Relaxed structures from a DFT study of S on O's site in Ta2O5 (C2/c)

They can include metastable forms and reference structures, such as a clean host or a free molecule. Learned potentials proposed many of the starting structures, and made any amorphous part.

A periodic cell (O49STa20, charge +6), relaxed in HSE06:
70
Lattice="6.4114 -7.3006 0.0282 -7.7548 -2.4335 5.341 -5.068 -7.3006 -5.3974" pbc="T T T"
Ta -1.064 -13.257 -4.126
Ta -3.679 -10.958 -3.988
Ta -3.281 -5.913 -3.904
S -5.968 -8.717 -3.7
O -1.937 -10.002 -3.355
O -1.813 -14.891 -3.345
O -4.593 -9.199 -3.164
O -6.914 -9.665 -2.896
O 2.028 -12.022 -2.808
O -0.743 -7.593 -2.57
O -0.851 -12.407 -2.541
O -3.358 -11.728 -2.052
O 3.144 -9.416 -2.022
O -3.257 -6.968 -2.046
Ta -1.502 -10.842 -1.476
O -6.113 -12.686 -1.362
O 0.304 -10.223 -1.415
Ta -7.949 -8.392 -1.357
O -6.065 -7.807 -1.403
Ta -1.311 -6.171 -1.447
Ta 2.125 -6.144 -1.358
O 0.389 -5.385 -1.355
Ta -4.351 -13.335 -1.302
Ta 2.041 -10.918 -1.309
Ta -4.277 -8.32 -1.02
O -8.876 -11.888 -0.669
O -2.478 -9.309 -0.688
O -2.366 -4.518 -0.733
O -2.433 -14.184 -0.64
O 3.954 -6.995 -0.626
O -4.942 -10.002 -0.233
O -4.925 -14.854 -0.147
O 1.48 -7.567 -0.131
O -4.864 -5.053 -0.078
O 1.46 -2.701 -0.143
O -7.851 -9.479 0.096
O -7.732 -14.493 0.163
O -1.436 -11.746 0.154
O -1.409 -6.98 0.193
O -1.171 -2.053 0.327
O -10.37 -10.042 0.624
O -3.816 -2.749 0.614
O -3.937 -12.495 0.653
O -3.975 -7.581 0.681
O 2.397 -5.189 0.687
Ta -2.238 -3.937 1.064
Ta -8.522 -10.997 1.169
Ta -8.458 -5.882 1.189
O -6.771 -11.72 1.261
Ta -5.032 -10.999 1.312
Ta -1.986 -8.491 1.261
O -6.759 -6.749 1.27
O -0.277 -9.24 1.375
Ta 1.495 -8.522 1.428
O -0.392 -4.315 1.363
Ta -5.059 -6.003 1.503
O -3.092 -10.049 1.996
O -9.44 -7.587 1.968
O -3.112 -5.204 2.098
O -5.629 -9.499 2.432
O 0.814 -7.055 2.583
O -5.653 -4.536 2.555
O -2.114 -7.571 2.827
O -8.506 -5.126 2.865
O -4.474 -2.131 3.346
O -4.619 -6.98 3.359
Ta -2.807 -10.82 3.724
Ta -2.784 -6.154 4.02
O -1.037 -10.219 4.088
Ta -5.658 -3.589 4.15

A periodic cell (O49STa20, charge +5, net moment 1 μB), relaxed in HSE06:
70
Lattice="6.4114 -7.3006 0.0282 -7.7548 -2.4335 5.341 -5.068 -7.3006 -5.3974" pbc="T T T"
Ta -1.115 -13.276 -4.134
Ta -3.743 -10.893 -3.864
Ta -3.24 -5.885 -3.874
O -1.769 -14.958 -3.368
O -1.807 -10.034 -3.352
O 2.027 -12.035 -2.796
O -4.336 -9.39 -2.833
O -0.811 -12.438 -2.553
O -7.208 -9.987 -2.58
O -0.761 -7.498 -2.506
O -3.298 -11.801 -2.029
O 3.055 -9.454 -2.049
O -3.233 -6.909 -2.005
Ta -1.441 -10.851 -1.511
O 0.345 -10.244 -1.357
Ta -7.826 -8.485 -1.448
O -6.06 -7.749 -1.426
Ta -4.265 -13.391 -1.284
O -6.066 -12.737 -1.341
Ta 2.08 -6.161 -1.336
Ta -1.371 -6.011 -1.328
O 0.37 -5.333 -1.324
Ta 2.038 -11.079 -1.196
Ta -4.29 -8.395 -1.237
O -2.423 -14.213 -0.65
O -8.871 -11.887 -0.71
O -2.444 -9.342 -0.688
O 3.9 -6.998 -0.681
O -2.414 -4.452 -0.673
O -5.011 -9.977 -0.255
O -4.924 -14.884 -0.132
O 1.445 -7.572 -0.117
O -4.933 -5.167 -0.078
O 1.427 -2.647 -0.059
O -7.735 -14.539 0.15
O -1.393 -11.777 0.133
O -7.893 -9.464 0.103
O -1.392 -6.959 0.235
O -1.32 -1.906 0.244
S -0.216 -0.888 0.528
O -3.884 -2.77 0.629
O -3.944 -12.481 0.658
O -10.381 -10.047 0.681
O -3.948 -7.648 0.671
O 2.377 -5.183 0.704
Ta -8.412 -5.904 1.125
O -6.83 -11.718 1.235
Ta -5.109 -11.003 1.22
Ta -2.043 -8.493 1.188
Ta -8.553 -10.899 1.292
O -6.743 -6.802 1.314
O -0.408 -4.289 1.326
O -0.329 -9.261 1.378
Ta 1.439 -8.545 1.446
Ta -2.246 -3.766 1.351
Ta -4.986 -6.179 1.504
O -3.153 -10.067 1.936
O -9.424 -7.533 2.01
O -3.123 -5.261 2.094
O -5.65 -9.547 2.458
O 0.814 -7.048 2.557
O -5.65 -4.613 2.554
O -2.121 -7.642 2.837
O -8.477 -5.053 2.808
O -4.622 -7.015 3.374
O -4.625 -2.108 3.356
Ta -3.124 -10.95 3.582
Ta -2.705 -6.23 3.995
Ta -5.413 -3.731 4.117
O -7.55 -2.949 4.417

A periodic cell (O49STa20, charge +4), relaxed in HSE06:
70
Lattice="6.4114 -7.3006 0.0282 -7.7548 -2.4335 5.341 -5.068 -7.3006 -5.3974" pbc="T T T"
Ta -0.974 -13.057 -4.265
Ta -3.744 -10.864 -3.916
S -6.338 -8.049 -3.942
Ta -3.282 -5.941 -3.911
O -1.466 -14.975 -3.447
O -1.79 -10.1 -3.376
O 2.04 -12.012 -2.836
O -4.265 -9.404 -2.813
O -0.784 -12.445 -2.569
O -7.262 -10.037 -2.58
O -0.806 -7.565 -2.526
O -3.283 -11.81 -2.032
O 3.143 -9.416 -2.03
O -3.272 -6.922 -2.016
Ta -1.442 -10.87 -1.474
O -6.03 -12.716 -1.446
O 0.351 -10.255 -1.378
Ta -1.395 -6.066 -1.367
Ta 2.098 -6.11 -1.352
O 0.339 -5.365 -1.363
Ta -4.245 -13.376 -1.297
Ta 2.112 -10.97 -1.293
Ta -7.872 -8.571 -1.33
O -6.08 -7.839 -1.314
Ta -4.29 -8.454 -1.203
O -2.407 -14.266 -0.658
O -8.862 -11.837 -0.706
O -2.428 -9.358 -0.692
O 3.925 -6.878 -0.746
O -2.411 -4.454 -0.704
O -4.926 -14.89 -0.16
O -4.939 -10.018 -0.176
O 1.492 -7.555 -0.112
O -4.901 -5.112 -0.118
O 1.432 -2.637 -0.097
O -7.665 -14.307 0.126
O -1.395 -11.817 0.136
O -7.831 -9.481 0.205
O -1.395 -6.958 0.219
O -1.486 -1.803 0.301
O -3.927 -12.523 0.634
O -3.929 -2.767 0.632
O -10.364 -10.064 0.651
O -3.932 -7.626 0.676
O 2.381 -5.148 0.655
Ta -2.12 -8.443 1.234
Ta -8.442 -5.934 1.162
O -6.782 -11.72 1.278
Ta -8.55 -10.998 1.272
Ta -5.041 -11.019 1.346
O -0.356 -9.24 1.307
O -6.749 -6.793 1.308
O -0.414 -4.254 1.283
Ta -2.248 -3.744 1.274
Ta 1.363 -8.586 1.399
Ta -5.013 -6.092 1.438
O -3.132 -10.05 1.96
O -9.452 -7.593 1.961
O -3.112 -5.247 2.028
O -5.662 -9.511 2.455
O 1.005 -7.05 2.537
O -5.616 -4.586 2.546
O -2.119 -7.58 2.838
O -8.525 -5.111 2.82
O -4.612 -6.963 3.348
O -4.604 -2.07 3.349
Ta -2.812 -10.805 3.698
Ta -2.752 -6.029 3.917
O -1.044 -10.233 4.038
Ta -5.649 -3.62 4.107

A periodic cell (O49STa20, charge +3, net moment 1 μB), relaxed in HSE06:
70
Lattice="6.4114 -7.3006 0.0282 -7.7548 -2.4335 5.341 -5.068 -7.3006 -5.3974" pbc="T T T"
S -5.229 -7.296 -4.648
Ta -1.109 -13.303 -4.174
Ta -3.738 -10.855 -3.923
Ta -3.211 -5.915 -3.905
O -1.821 -14.957 -3.39
O -1.783 -10.04 -3.397
O -4.308 -9.376 -2.86
O 2.071 -12.047 -2.819
O -0.795 -12.455 -2.6
O -7.217 -9.976 -2.603
O -0.729 -7.534 -2.516
O -3.286 -11.796 -2.061
O 3.067 -9.475 -2.031
O -3.205 -6.945 -2.022
Ta -1.449 -10.873 -1.528
Ta -7.837 -8.484 -1.46
O -6.052 -7.755 -1.462
O -6.054 -12.727 -1.356
O 0.339 -10.258 -1.405
Ta -4.247 -13.366 -1.305
Ta -4.29 -8.408 -1.251
Ta -1.393 -6.086 -1.3
Ta 2.064 -6.128 -1.347
O 0.337 -5.345 -1.294
Ta 2.038 -11.082 -1.223
O -2.41 -14.217 -0.672
O -8.859 -11.85 -0.732
O -2.441 -9.376 -0.701
O 3.839 -6.982 -0.723
O -2.484 -4.57 -0.681
O -4.966 -9.983 -0.249
O -4.881 -14.859 -0.137
O 1.417 -7.58 -0.121
O -4.997 -5.189 -0.134
O 1.398 -2.632 -0.113
O -7.823 -14.449 0.098
O -1.388 -11.823 0.078
O -7.804 -9.463 0.082
O -1.561 -2.209 0.09
O -1.415 -7.055 0.228
O -10.231 -10.038 0.645
O -4.013 -2.826 0.64
O -3.913 -12.485 0.655
O -3.959 -7.644 0.658
O 2.361 -5.176 0.674
O -6.736 -11.701 1.247
Ta -2.112 -8.602 1.247
Ta -8.407 -5.921 1.168
Ta -4.996 -10.963 1.276
Ta -8.472 -10.923 1.275
O -6.723 -6.771 1.338
Ta -2.184 -3.681 1.273
O -0.36 -9.286 1.417
Ta 1.415 -8.562 1.426
O -0.384 -4.323 1.351
Ta -4.948 -6.125 1.481
O -3.187 -10.082 1.981
O -9.372 -7.534 2.025
O -3.136 -5.243 2.042
O -5.692 -9.514 2.45
O 0.788 -7.051 2.565
O -5.63 -4.575 2.565
O -2.125 -7.632 2.83
O -8.413 -4.962 2.765
O -4.64 -6.998 3.353
O -4.628 -2.083 3.368
Ta -3.079 -11.066 3.866
Ta -2.712 -6.178 3.926
Ta -5.43 -3.707 4.151
O -7.588 -2.787 4.602

A periodic cell (O49STa20, charge +2), relaxed in HSE06:
70
Lattice="6.4114 -7.3006 0.0282 -7.7548 -2.4335 5.341 -5.068 -7.3006 -5.3974" pbc="T T T"
S -5.249 -7.428 -4.522
Ta -0.977 -13.32 -4.171
Ta -3.69 -10.917 -3.927
Ta -3.339 -5.922 -3.927
O -1.832 -14.933 -3.389
O -1.763 -10.056 -3.391
O 2.067 -11.992 -2.807
O -4.249 -9.503 -2.761
O -0.749 -12.451 -2.596
O -7.21 -9.97 -2.624
O -0.741 -7.543 -2.538
O -3.244 -11.832 -2.047
O 3.098 -9.443 -2.024
O -3.23 -6.954 -2.028
Ta -1.44 -10.879 -1.5
Ta -7.843 -8.486 -1.471
O -6.049 -7.775 -1.48
O -6.064 -12.69 -1.37
O 0.344 -10.244 -1.378
Ta -4.267 -13.353 -1.304
Ta -1.409 -6.09 -1.35
Ta 2.081 -6.099 -1.312
O 0.33 -5.352 -1.304
Ta 2.068 -11.016 -1.211
Ta -4.286 -8.435 -1.25
O -2.427 -14.231 -0.677
O -8.901 -11.812 -0.738
O -2.424 -9.38 -0.677
O 3.863 -6.967 -0.721
O -2.494 -4.581 -0.686
O -4.912 -14.842 -0.158
O -4.962 -9.967 -0.186
O 1.415 -7.574 -0.124
O -5 -5.152 -0.129
O 1.423 -2.649 -0.081
O -1.577 -2.266 0.037
O -7.857 -14.359 0.092
O -1.397 -11.855 0.079
O -7.794 -9.459 0.07
O -1.424 -7.047 0.194
O -10.235 -10.016 0.636
O -4.007 -2.806 0.648
O -3.925 -12.484 0.658
O -3.965 -7.625 0.663
O 2.413 -5.204 0.679
Ta -8.498 -10.926 1.244
Ta -8.446 -5.968 1.17
O -6.743 -11.68 1.254
Ta -4.998 -10.96 1.333
Ta -2.111 -8.564 1.261
O -6.737 -6.771 1.328
Ta -2.159 -3.686 1.261
O -0.358 -9.254 1.438
Ta 1.428 -8.537 1.431
O -0.367 -4.337 1.35
Ta -4.965 -6.103 1.461
O -3.164 -10.065 1.992
O -9.429 -7.562 2.005
O -3.16 -5.216 2.025
O -5.681 -9.498 2.487
O 0.772 -7.033 2.561
O -5.661 -4.567 2.585
O -8.422 -4.98 2.745
O -2.143 -7.577 2.824
O -4.649 -6.969 3.352
O -4.63 -2.078 3.37
Ta -2.981 -11.011 3.879
Ta -2.748 -6.106 3.924
Ta -5.535 -3.654 4.155
O -7.572 -2.818 4.574

A periodic cell (O49STa20, charge +1, net moment 1 μB), relaxed in HSE06:
70
Lattice="6.4114 -7.3006 0.0282 -7.7548 -2.4335 5.341 -5.068 -7.3006 -5.3974" pbc="T T T"
Ta -0.999 -13.271 -4.131
S -5.4 -7.379 -4.076
Ta -3.684 -10.9 -3.929
Ta -3.393 -5.961 -3.944
O -1.866 -14.899 -3.366
O -1.774 -10.068 -3.376
O 2.105 -11.948 -2.812
O -4.255 -9.512 -2.73
O -0.766 -12.43 -2.55
O -7.19 -9.943 -2.649
O -0.76 -7.559 -2.563
O -3.256 -11.84 -2.034
O 3.114 -9.418 -2.029
O -3.228 -6.962 -1.993
Ta -1.44 -10.873 -1.454
Ta -7.859 -8.498 -1.476
O -6.077 -12.69 -1.359
O 0.348 -10.25 -1.363
O -6.061 -7.792 -1.402
Ta -1.415 -6.101 -1.372
Ta -4.286 -13.352 -1.304
Ta 2.099 -6.09 -1.316
O 0.337 -5.371 -1.336
Ta 2.118 -10.946 -1.248
Ta -4.284 -8.45 -1.212
O -2.459 -14.256 -0.688
O -8.88 -11.84 -0.718
O -2.429 -9.373 -0.667
O 3.899 -6.962 -0.695
O -2.474 -4.565 -0.697
O -4.957 -14.872 -0.167
O -4.942 -9.979 -0.144
O 1.433 -7.562 -0.135
O -4.96 -5.129 -0.14
O 1.428 -2.629 -0.072
O -1.513 -2.25 0.026
O -7.859 -14.363 0.111
O -1.425 -11.868 0.099
O -7.822 -9.472 0.065
O -1.421 -7.039 0.184
O -3.946 -12.516 0.647
O -10.282 -10.032 0.615
O -3.98 -2.78 0.644
O -3.943 -7.63 0.679
O 2.377 -5.185 0.675
Ta -8.516 -10.953 1.216
Ta -8.464 -6.026 1.177
Ta -2.141 -3.671 1.234
O -6.747 -11.669 1.277
Ta -2.103 -8.544 1.287
O -6.726 -6.777 1.308
Ta -4.978 -10.989 1.38
O -0.34 -9.236 1.37
Ta 1.434 -8.523 1.419
Ta -4.959 -6.073 1.429
O -0.359 -4.336 1.352
O -3.147 -10.072 1.992
O -9.457 -7.617 1.983
O -3.131 -5.206 2.018
O -5.667 -9.489 2.49
O 0.744 -7.04 2.562
O -5.634 -4.599 2.561
O -8.521 -5.085 2.737
O -2.131 -7.569 2.835
O -4.618 -2.087 3.347
O -4.63 -6.969 3.355
Ta -2.817 -10.924 3.905
Ta -2.781 -6.072 3.944
O -1.028 -10.242 4.058
Ta -5.632 -3.608 4.102

A periodic cell (O49STa20), relaxed in HSE06:
70
Lattice="6.4114 -7.3006 0.0282 -7.7548 -2.4335 5.341 -5.068 -7.3006 -5.3974" pbc="T T T"
Ta -0.903 -13.318 -4.121
S -5.406 -7.343 -4.058
Ta -3.489 -6.016 -3.955
Ta -3.655 -10.931 -3.945
O -1.876 -14.896 -3.355
O -1.781 -10.066 -3.375
O 2.126 -11.919 -2.809
O -4.262 -9.542 -2.733
O -0.771 -12.407 -2.556
O -7.184 -9.933 -2.648
O -0.756 -7.56 -2.564
O -3.257 -11.848 -2.03
O 3.12 -9.395 -2.011
O -3.218 -6.962 -1.981
Ta -7.857 -8.493 -1.465
O -6.078 -12.683 -1.363
Ta -1.443 -10.894 -1.438
O 0.346 -10.251 -1.352
Ta -1.423 -6.089 -1.395
Ta -4.292 -13.356 -1.294
Ta 2.126 -10.928 -1.25
Ta -4.299 -8.45 -1.252
O -6.09 -7.817 -1.257
Ta 2.102 -6.075 -1.296
O 0.336 -5.361 -1.337
O -2.464 -14.258 -0.685
O -8.866 -11.845 -0.721
O -2.441 -9.373 -0.675
O 3.889 -6.956 -0.707
O -2.472 -4.554 -0.695
O -4.958 -14.855 -0.16
O -4.926 -9.982 -0.14
O 1.433 -7.557 -0.132
O -4.957 -5.123 -0.146
O 1.432 -2.634 -0.078
O -1.495 -2.253 0.029
O -7.87 -14.345 0.103
O -1.444 -11.881 0.109
O -7.843 -9.487 0.066
O -1.425 -7.03 0.166
O -10.285 -10.042 0.609
O -3.953 -12.51 0.654
O -3.94 -7.631 0.669
O 2.399 -5.191 0.673
O -3.971 -2.771 0.652
Ta -8.519 -10.958 1.218
Ta -8.501 -6.056 1.206
Ta -2.13 -3.667 1.236
O -6.742 -11.659 1.291
O -0.339 -9.221 1.334
Ta -2.108 -8.538 1.266
O -6.738 -6.763 1.326
O -0.35 -4.337 1.35
Ta -4.971 -10.97 1.391
Ta 1.437 -8.515 1.424
Ta -4.963 -6.082 1.412
O -3.145 -10.066 1.997
O -9.482 -7.632 1.981
O -3.12 -5.204 2.004
O -5.666 -9.474 2.501
O 0.733 -7.042 2.568
O -5.602 -4.614 2.554
O -8.554 -5.096 2.748
O -2.126 -7.568 2.82
O -4.624 -6.967 3.345
O -4.625 -2.092 3.342
Ta -2.793 -10.899 3.928
O -0.993 -10.267 3.914
Ta -2.782 -6.071 3.935
Ta -5.631 -3.613 4.092

A periodic cell (O49STa20, charge -1, net moment 1 μB), relaxed in HSE06:
70
Lattice="6.4114 -7.3006 0.0282 -7.7548 -2.4335 5.341 -5.068 -7.3006 -5.3974" pbc="T T T"
Ta -0.827 -13.325 -4.126
S -5.407 -7.432 -4.042
Ta -3.561 -6.017 -3.95
Ta -3.638 -10.957 -3.945
O -1.781 -10.069 -3.38
O -1.893 -14.905 -3.35
O 2.127 -11.887 -2.794
O -7.18 -9.936 -2.651
O -4.254 -9.575 -2.715
O -0.755 -7.558 -2.569
O -0.753 -12.408 -2.55
O -3.253 -11.863 -2.025
O 3.119 -9.377 -2.006
O -3.225 -6.959 -1.988
Ta -7.853 -8.486 -1.484
O -6.075 -12.66 -1.372
Ta -1.44 -10.907 -1.443
Ta -1.427 -6.081 -1.422
Ta -4.303 -13.366 -1.287
O 0.333 -10.236 -1.347
Ta -4.297 -8.456 -1.259
Ta 2.106 -6.07 -1.273
O 0.338 -5.357 -1.341
Ta 2.118 -10.92 -1.237
O -6.088 -7.817 -1.246
O -2.468 -14.259 -0.686
O -8.862 -11.839 -0.732
O -2.44 -9.372 -0.678
O 3.905 -6.949 -0.702
O -2.476 -4.561 -0.694
O -4.978 -14.857 -0.174
O -4.926 -9.974 -0.128
O 1.434 -7.559 -0.132
O -4.966 -5.11 -0.135
O 1.433 -2.644 -0.072
O -1.494 -2.27 0.012
O -7.857 -14.324 0.09
O -1.455 -11.885 0.111
O -7.841 -9.486 0.052
O -1.424 -7.028 0.144
O -10.271 -10.058 0.601
O -3.962 -12.51 0.662
O -3.94 -7.623 0.663
O 2.413 -5.202 0.681
O -3.965 -2.765 0.667
Ta -8.532 -10.946 1.203
Ta -8.517 -6.071 1.208
Ta -2.126 -3.671 1.227
O -6.743 -11.649 1.284
O -0.34 -9.213 1.342
Ta -2.105 -8.531 1.251
O -6.74 -6.761 1.324
O -0.347 -4.339 1.345
Ta -4.977 -10.966 1.401
Ta 1.449 -8.507 1.435
Ta -4.973 -6.075 1.423
O -3.14 -10.059 1.995
O -9.492 -7.628 1.977
O -3.115 -5.203 1.993
O -5.66 -9.469 2.518
O 0.718 -7.034 2.565
O -5.596 -4.619 2.571
O -8.549 -5.093 2.745
O -2.125 -7.558 2.806
O -4.621 -6.969 3.347
O -4.632 -2.089 3.346
Ta -2.793 -10.9 3.922
O -0.995 -10.265 3.913
Ta -2.779 -6.062 3.926
Ta -5.636 -3.603 4.118

A periodic cell (O49STa20, charge -2), relaxed in HSE06:
70
Lattice="6.4114 -7.3006 0.0282 -7.7548 -2.4335 5.341 -5.068 -7.3006 -5.3974" pbc="T T T"
Ta -0.798 -13.351 -4.127
S -5.394 -7.474 -3.987
Ta -3.632 -10.983 -3.933
Ta -3.583 -6.029 -3.937
O -1.912 -14.919 -3.354
O -1.781 -10.076 -3.391
O 2.127 -11.893 -2.792
O -7.18 -9.946 -2.657
O -4.252 -9.611 -2.698
O -0.751 -12.42 -2.551
O -0.748 -7.57 -2.569
O -3.253 -11.889 -2.012
O 3.118 -9.388 -2
O -3.22 -6.966 -1.986
Ta -1.445 -10.921 -1.458
Ta -7.846 -8.495 -1.507
O -6.076 -12.655 -1.374
O 0.328 -10.247 -1.35
Ta -1.419 -6.092 -1.439
Ta -4.315 -13.389 -1.278
Ta -4.3 -8.468 -1.26
Ta 2.106 -6.084 -1.252
O 0.345 -5.352 -1.347
Ta 2.112 -10.934 -1.221
O -6.095 -7.828 -1.225
O -2.475 -14.273 -0.686
O -8.862 -11.844 -0.742
O -2.438 -9.379 -0.682
O 3.915 -6.959 -0.696
O -2.473 -4.58 -0.7
O -4.992 -14.873 -0.172
O -4.931 -9.979 -0.116
O 1.428 -7.573 -0.128
O -4.967 -5.112 -0.121
O 1.431 -2.653 -0.056
O -7.842 -9.503 0.042
O -1.49 -2.28 0.005
O -7.852 -14.332 0.089
O -1.46 -11.897 0.106
O -1.412 -7.039 0.133
O -10.266 -10.061 0.61
O -3.97 -12.523 0.667
O -3.936 -7.628 0.661
O 2.424 -5.218 0.686
O -3.967 -2.775 0.68
Ta -8.529 -10.949 1.189
Ta -2.103 -8.534 1.238
Ta -8.517 -6.084 1.193
Ta -2.126 -3.683 1.208
O -6.742 -11.662 1.285
O -0.346 -9.231 1.347
O -6.738 -6.774 1.318
O -0.347 -4.35 1.343
Ta -4.979 -10.978 1.409
Ta 1.447 -8.523 1.448
Ta -4.977 -6.082 1.445
O -3.139 -10.065 1.986
O -9.501 -7.632 1.979
O -3.107 -5.213 1.989
O -5.656 -9.484 2.534
O 0.704 -7.042 2.564
O -5.602 -4.635 2.583
O -8.543 -5.102 2.734
O -2.123 -7.564 2.797
O -4.647 -2.096 3.348
O -4.616 -6.986 3.356
Ta -2.794 -10.914 3.905
O -1.002 -10.275 3.93
Ta -2.78 -6.075 3.924
Ta -5.639 -3.615 4.144

A periodic cell (O49STa20, charge +6), relaxed in DD-RSH-CAM:
70
Lattice="6.4114 -7.3006 0.0282 -7.7548 -2.4335 5.341 -5.068 -7.3006 -5.3974" pbc="T T T"
Ta -1.082 -13.254 -4.134
Ta -3.685 -10.952 -3.986
Ta -3.27 -5.91 -3.897
S -5.971 -8.726 -3.699
O -1.944 -9.995 -3.35
O -1.809 -14.886 -3.338
O -4.613 -9.21 -3.162
O -6.917 -9.655 -2.909
O 2.057 -12.022 -2.791
O -0.867 -12.395 -2.562
O -0.76 -7.585 -2.588
O -3.363 -11.733 -2.063
O -3.259 -6.978 -2.051
O 3.145 -9.421 -2.022
Ta -1.507 -10.845 -1.486
Ta -1.314 -6.179 -1.45
O -6.113 -12.72 -1.359
O 0.302 -10.253 -1.418
Ta -7.954 -8.396 -1.359
O -6.066 -7.84 -1.4
Ta 2.13 -6.148 -1.355
O 0.39 -5.419 -1.357
Ta -4.348 -13.34 -1.294
Ta 2.043 -10.918 -1.303
Ta -4.276 -8.327 -1.017
O -8.873 -11.896 -0.662
O -2.481 -9.316 -0.686
O -2.359 -4.525 -0.721
O -2.433 -14.194 -0.63
O 3.953 -6.999 -0.627
O -4.927 -9.992 -0.207
O -4.914 -14.845 -0.127
O 1.5 -7.555 -0.11
O -4.844 -5.039 -0.061
O 1.469 -2.688 -0.128
O -7.762 -14.498 0.147
O -1.459 -11.755 0.132
O -7.863 -9.486 0.082
O -1.423 -6.995 0.175
O -1.171 -2.049 0.336
O -3.939 -12.488 0.644
O -10.364 -10.032 0.613
O -3.81 -2.743 0.61
O -3.98 -7.571 0.666
O 2.39 -5.179 0.679
Ta -2.238 -3.931 1.063
Ta -8.525 -10.992 1.161
Ta -8.464 -5.878 1.182
O -6.77 -11.688 1.261
Ta -5.028 -10.997 1.322
Ta -1.99 -8.493 1.256
O -6.756 -6.709 1.269
O -0.275 -9.207 1.373
Ta 1.501 -8.516 1.436
O -0.394 -4.295 1.355
Ta -5.051 -5.997 1.507
O -3.087 -10.043 2.012
O -9.439 -7.582 1.976
O -3.108 -5.194 2.102
O -5.615 -9.51 2.449
O 0.832 -7.064 2.603
O -5.633 -4.542 2.571
O -2.13 -7.561 2.805
O -8.519 -5.111 2.843
O -4.621 -6.987 3.349
O -4.471 -2.134 3.339
Ta -2.806 -10.825 3.727
Ta -2.789 -6.16 4.01
O -1.033 -10.247 4.081
Ta -5.653 -3.596 4.156

A periodic cell (O49STa20, charge +5, net moment 1 μB), relaxed in DD-RSH-CAM:
70
Lattice="6.4114 -7.3006 0.0282 -7.7548 -2.4335 5.341 -5.068 -7.3006 -5.3974" pbc="T T T"
Ta -1.128 -13.273 -4.142
Ta -3.743 -10.888 -3.854
Ta -3.231 -5.89 -3.87
O -1.772 -14.947 -3.36
O -1.803 -10.024 -3.339
O 2.056 -12.038 -2.777
O -4.315 -9.403 -2.809
O -0.82 -12.428 -2.571
O -7.217 -9.973 -2.602
O -0.771 -7.488 -2.524
O 3.058 -9.457 -2.058
O -3.296 -11.813 -2.039
O -3.231 -6.917 -2.006
Ta -1.443 -10.857 -1.516
Ta -7.828 -8.49 -1.456
O 0.345 -10.279 -1.356
O -6.059 -7.781 -1.413
Ta -4.261 -13.398 -1.277
O -6.065 -12.771 -1.34
Ta 2.082 -6.167 -1.331
Ta -1.377 -6.016 -1.332
O 0.367 -5.365 -1.322
Ta 2.042 -11.084 -1.188
Ta -4.285 -8.396 -1.23
O -8.871 -11.895 -0.706
O -2.444 -9.351 -0.679
O 3.888 -7.003 -0.684
O -2.41 -4.459 -0.664
O -2.424 -14.222 -0.641
O -4.999 -9.965 -0.243
O -4.913 -14.873 -0.113
O 1.458 -7.561 -0.096
O -4.916 -5.159 -0.061
O 1.436 -2.635 -0.036
O -7.761 -14.544 0.13
O -1.411 -11.79 0.118
O -7.905 -9.473 0.081
O -1.406 -6.969 0.219
O -1.314 -1.894 0.228
S -0.224 -0.89 0.516
O -3.946 -12.47 0.647
O -3.876 -2.76 0.62
O -10.368 -10.039 0.677
O -3.948 -7.638 0.665
O 2.373 -5.173 0.702
Ta -8.415 -5.906 1.121
O -6.832 -11.689 1.229
Ta -5.114 -10.999 1.212
Ta -2.046 -8.493 1.18
Ta -8.557 -10.893 1.288
O -6.74 -6.769 1.317
O -0.413 -4.251 1.326
Ta -2.255 -3.765 1.348
O -0.327 -9.229 1.37
Ta 1.445 -8.537 1.452
Ta -4.982 -6.174 1.513
O -3.16 -10.058 1.941
O -9.425 -7.528 2.013
O -3.123 -5.252 2.102
O -5.641 -9.561 2.473
O 0.828 -7.061 2.578
O -5.638 -4.622 2.574
O -2.135 -7.634 2.817
O -8.498 -5.038 2.787
O -4.622 -2.121 3.344
O -4.626 -7.029 3.363
Ta -3.131 -10.946 3.579
Ta -2.706 -6.239 3.985
Ta -5.403 -3.738 4.129
O -7.554 -2.97 4.427

A periodic cell (O49STa20, charge +4), relaxed in DD-RSH-CAM:
70
Lattice="6.4114 -7.3006 0.0282 -7.7548 -2.4335 5.341 -5.068 -7.3006 -5.3974" pbc="T T T"
Ta -0.983 -13.055 -4.272
S -6.341 -8.032 -3.957
Ta -3.74 -10.864 -3.906
Ta -3.27 -5.94 -3.904
O -1.44 -14.97 -3.446
O -1.79 -10.084 -3.364
O 2.066 -12.015 -2.819
O -4.255 -9.42 -2.796
O -0.797 -12.429 -2.588
O -7.276 -10.025 -2.599
O -0.818 -7.555 -2.547
O -3.285 -11.821 -2.038
O 3.143 -9.423 -2.033
O -3.274 -6.933 -2.021
Ta -1.447 -10.871 -1.482
O -6.029 -12.75 -1.445
O 0.35 -10.286 -1.377
Ta -1.398 -6.073 -1.375
O 0.339 -5.4 -1.358
Ta -4.242 -13.383 -1.289
Ta 2.114 -10.975 -1.285
Ta -7.877 -8.578 -1.337
O -6.08 -7.874 -1.31
Ta 2.108 -6.115 -1.342
Ta -4.29 -8.462 -1.2
O 3.921 -6.883 -0.752
O -8.858 -11.847 -0.701
O -2.429 -9.365 -0.685
O -2.409 -4.461 -0.696
O -2.408 -14.276 -0.65
O -4.922 -10.009 -0.152
O -4.914 -14.883 -0.142
O 1.507 -7.545 -0.091
O -4.884 -5.104 -0.099
O 1.442 -2.623 -0.073
O -7.686 -14.312 0.111
O -1.413 -11.829 0.116
O -7.84 -9.49 0.183
O -1.41 -6.969 0.2
O -1.508 -1.78 0.307
O -3.928 -12.516 0.626
O -10.355 -10.053 0.64
O -3.928 -2.76 0.628
O -3.933 -7.619 0.665
O 2.385 -5.136 0.65
Ta -2.131 -8.442 1.226
Ta -8.446 -5.933 1.152
O -6.78 -11.691 1.279
Ta -8.552 -10.993 1.264
O -0.36 -9.21 1.306
O -6.747 -6.759 1.308
O -0.421 -4.213 1.28
Ta -2.259 -3.741 1.273
Ta -5.039 -11.016 1.354
Ta 1.36 -8.582 1.404
Ta -5.01 -6.087 1.448
O -3.134 -10.04 1.971
O -9.451 -7.586 1.966
O -3.112 -5.238 2.038
O -5.653 -9.519 2.473
O 1.026 -7.062 2.555
O -5.602 -4.594 2.563
O -2.135 -7.57 2.816
O -8.541 -5.096 2.795
O -4.614 -6.973 3.334
O -4.607 -2.08 3.342
Ta -2.814 -10.809 3.691
Ta -2.755 -6.036 3.911
O -1.045 -10.268 4.033
Ta -5.641 -3.63 4.117
